Relaxed structures from a DFT study of Ta on Si's site in GeSi3 (P-4m2)

They can include metastable forms and reference structures, such as a clean host or a free molecule. Learned potentials proposed many of the starting structures, and made any amorphous part.

A periodic cell (Ge12Si35Ta, charge +1), relaxed in r2SCAN:
48
Lattice="-3.8855 -7.7711 -5.4926 3.8855 -7.7711 5.4926 -7.7711 3.8855 5.4926" pbc="T T T"
Ta -3.866 -6.507 -3.657
Si -1.894 -9.745 -2.671
Si -6.005 -5.71 -2.725
Si -1.936 -7.755 -1.428
Si -5.817 -7.741 -1.437
Si -1.888 -11.722 -1.319
Si -5.858 -3.827 -1.343
Si -1.932 -3.808 -1.322
Ge 0.003 -7.786 0.012
Ge -7.762 -7.748 0
Ge -3.876 -7.745 -0.008
Ge -3.902 -3.892 0.04
Ge 0.027 -3.786 0.043
Ge -7.796 -3.884 0.051
Ge -0.004 -12.007 0.221
Si -0.047 -9.844 1.38
Si -3.888 -9.705 1.375
Si -7.765 -5.837 1.429
Si -3.907 -5.838 1.434
Si -0.004 -5.799 1.401
Si -7.673 -1.916 1.388
Si -3.87 -1.933 1.402
Si 0.035 -1.813 1.493
Si 1.895 -9.755 2.693
Si -5.824 -9.709 2.718
Si -1.963 -9.71 2.74
Si -1.943 -5.818 2.743
Si -5.849 -5.879 2.806
Si -5.781 -1.947 2.773
Si -1.952 -1.925 2.759
Si -9.52 -1.805 2.795
Si -5.745 -11.69 3.99
Si 1.865 -7.804 3.979
Si -1.939 -7.766 4.065
Si -5.832 -3.905 4.092
Si -1.956 -3.881 4.082
Si -5.822 0.008 4.094
Si -5.885 -7.849 4.163
Ge -3.881 -7.767 5.47
Ge -0.001 -7.788 5.469
Ge -3.896 -3.886 5.494
Ge -0.01 -3.873 5.472
Si -0.078 -5.834 6.825
Si -3.914 -5.838 6.875
Si -3.882 -1.941 6.875
Si -1.966 -5.872 8.195
Si -5.828 -1.924 8.222
Ge -3.878 -3.898 10.693
